Relaxed crystal structures

Na2HfS3 (C2/m), relaxed in HSE06:
{"group": "C2/m", "cell": {"a": 6.628, "b": 11.489, "c": 6.959, "beta": 108.86}, "sites": [["Hf", "4g", 0, 0.1681, 0], ["Na", "2b", 0, 0.5, 0], ["Na", "2c", 0, 0, 0.5], ["Na", "4h", 0, 0.6577, 0.5], ["S", "4i", 0.2103, 0, 0.2198], ["S", "8j", 0.2566, 0.3179, 0.22]]}

Na2MgS2 (Ibam), relaxed in HSE06:
{"group": "Ibam", "cell": {"a": 6.749, "b": 10.813, "c": 6.19}, "sites": [["Mg", "4a", 0, 0, 0.25], ["Na", "8j", 0.129, 0.3556, 0], ["S", "8j", 0.2197, 0.108, 0]]}

Na2BeS2 (Ibam), relaxed in HSE06:
{"group": "Ibam", "cell": {"a": 5.981, "b": 11.164, "c": 5.507}, "sites": [["Be", "4a", 0, 0, 0.25], ["Na", "8j", 0.1667, 0.3556, 0], ["S", "8j", 0.1908, 0.1042, 0]]}

Na2HfS3 (Fddd), relaxed in HSE06:
{"group": "Fddd", "origin": 2, "cell": {"a": 7.892, "b": 10.975, "c": 22.94}, "sites": [["Hf", "16g", 0.125, 0.125, 0.7096], ["Na", "16g", 0.125, 0.125, 0.0471], ["Na", "16g", 0.125, 0.125, 0.8774], ["S", "16e", 0.8393, 0.125, 0.125], ["S", "32h", 0.6351, 0.3588, 0.034]]}

Na5ScHf2S8 (C2/m), relaxed in HSE06:
{"group": "C2/m", "cell": {"a": 13.177, "b": 7.589, "c": 6.908, "beta": 108.25}, "sites": [["Na", "2a", 0, 0, 0], ["Sc", "2b", 0, 0.5, 0], ["Hf", "4e", 0.25, 0.25, 0], ["Na", "4h", 0, 0.2411, 0.5], ["Na", "4i", 0.2459, 0, 0.4948], ["S", "4i", 0.8603, 0, 0.2175], ["S", "4i", 0.3674, 0, 0.219], ["S", "8j", 0.1269, 0.2637, 0.2171]]}

Na2ZrS3 (C2/m), relaxed in HSE06:
{"group": "C2/m", "cell": {"a": 6.653, "b": 11.531, "c": 6.961, "beta": 108.91}, "sites": [["Zr", "4g", 0, 0.1682, 0], ["Na", "2b", 0, 0.5, 0], ["Na", "2c", 0, 0, 0.5], ["Na", "4h", 0, 0.6581, 0.5], ["S", "4i", 0.2117, 0, 0.2212], ["S", "8j", 0.2564, 0.3184, 0.2212]]}

Na2HfS3 (C2/c), relaxed in HSE06:
{"group": "C2/c", "cell": {"a": 6.631, "b": 11.481, "c": 13.368, "beta": 99.68}, "sites": [["Na", "8f", 0.2367, 0.0791, 0], ["Na", "4d", 0.25, 0.25, 0.5], ["Na", "4e", 0, 0.0851, 0.25], ["Hf", "4e", 0, 0.4178, 0.25], ["Hf", "4e", 0, 0.7496, 0.25], ["S", "8f", 0.1456, 0.267, 0.1404], ["S", "8f", 0.0985, 0.5843, 0.14], ["S", "8f", 0.1443, 0.9029, 0.1399]]}

Na2HfS3 (Cmcm), relaxed in HSE06:
{"group": "Cmcm", "cell": {"a": 11.634, "b": 7.269, "c": 6.884}, "sites": [["Na", "8g", 0.177, 0.6657, 0.25], ["Hf", "4c", 0, 0.0984, 0.25], ["S", "8e", 0.1473, 0, 0], ["S", "4c", 0, 0.4131, 0.25]]}
